Relaxed point defects in Sr3Se2Sb2AlLi (P21/c)

Each is one defect in a periodic cell, named by the atoms that it adds and removes. Nearby atoms may have rearranged, and its site needn't be the most stable one. Unless it was free, the lattice is the bulk crystal's, which may come from another functional.

One Se vacancy (Al8Li8Sb16Se15Sr24), relaxed in r2SCAN:
71
Lattice="1.3426 9.065 -7.693 0 -18.13 0 -16.5003 -9.065 7.7232" pbc="T T T"
Sr 0.993 -5.668 -5.763
Sr 0.994 3.4 -5.762
Sr -2.717 -7.949 -5.066
Sr -2.737 -3.372 -5.141
Sr -2.717 1.118 -5.062
Sr -2.736 5.691 -5.141
Al -5.852 -5.741 -4.305
Al -5.855 3.326 -4.305
Se -1.182 -10.217 -3.527
Se -1.205 -5.641 -3.498
Se -1.184 -1.151 -3.517
Se -1.199 3.416 -3.494
Li -7.95 -7.984 -3.316
Li -7.95 1.085 -3.316
Sb -5.275 -12.534 -2.983
Sb -5.277 -3.469 -2.983
Sb -5.212 -7.898 -2.822
Sb -5.211 1.169 -2.823
Sr 0.321 -7.933 -1.913
Sr 0.327 1.135 -1.913
Sr -3.407 -10.225 -1.294
Sr -3.406 -1.159 -1.293
Sr -3.388 -14.718 -1.216
Sr -3.39 -5.652 -1.216
Sb -9.275 -12.429 -0.994
Sb -9.282 -3.362 -0.995
Sb -9.216 -17.067 -0.832
Sb -9.212 -8.002 -0.832
Al -6.525 -16.923 -0.458
Li -6.537 -12.517 -0.497
Al -6.525 -7.858 -0.457
Li -6.54 -3.451 -0.499
Se -13.298 -14.742 -0.291
Se -13.279 -10.173 -0.316
Se -13.296 -5.686 -0.295
Se -1.872 -17.026 0.345
Se -1.863 -12.447 0.325
Se -1.88 -7.957 0.345
Se -1.859 -3.381 0.325
Li -8.618 -14.679 0.527
Al -8.635 -10.273 0.491
Li -8.621 -5.613 0.528
Al -8.639 -1.206 0.487
Sb -5.947 -10.128 0.865
Sb -5.948 -1.064 0.863
Sb -5.879 -14.766 1.026
Sb -5.883 -5.7 1.025
Sr -11.77 -12.474 1.245
Sr -11.738 -16.946 1.338
Sr -11.751 -7.906 1.321
Sr -11.768 -3.422 1.252
Sr -15.472 -19.265 1.946
Sr -15.477 -10.2 1.945
Sb -9.956 -19.297 2.849
Sb -9.954 -10.23 2.857
Sb -9.883 -14.66 3.014
Sb -9.887 -5.592 3.012
Li -7.212 -19.212 3.347
Li -7.212 -10.145 3.35
Se -13.95 -21.556 3.533
Se -13.951 -12.489 3.529
Se -13.968 -7.915 3.548
Se -13.968 -16.977 3.554
Al -9.306 -21.451 4.335
Al -9.306 -12.389 4.337
Sr -12.443 -19.25 5.093
Sr -12.44 -10.18 5.091
Sr -12.426 -23.828 5.176
Sr -12.426 -14.753 5.173
Sr -16.147 -21.529 5.793
Sr -16.153 -12.475 5.784
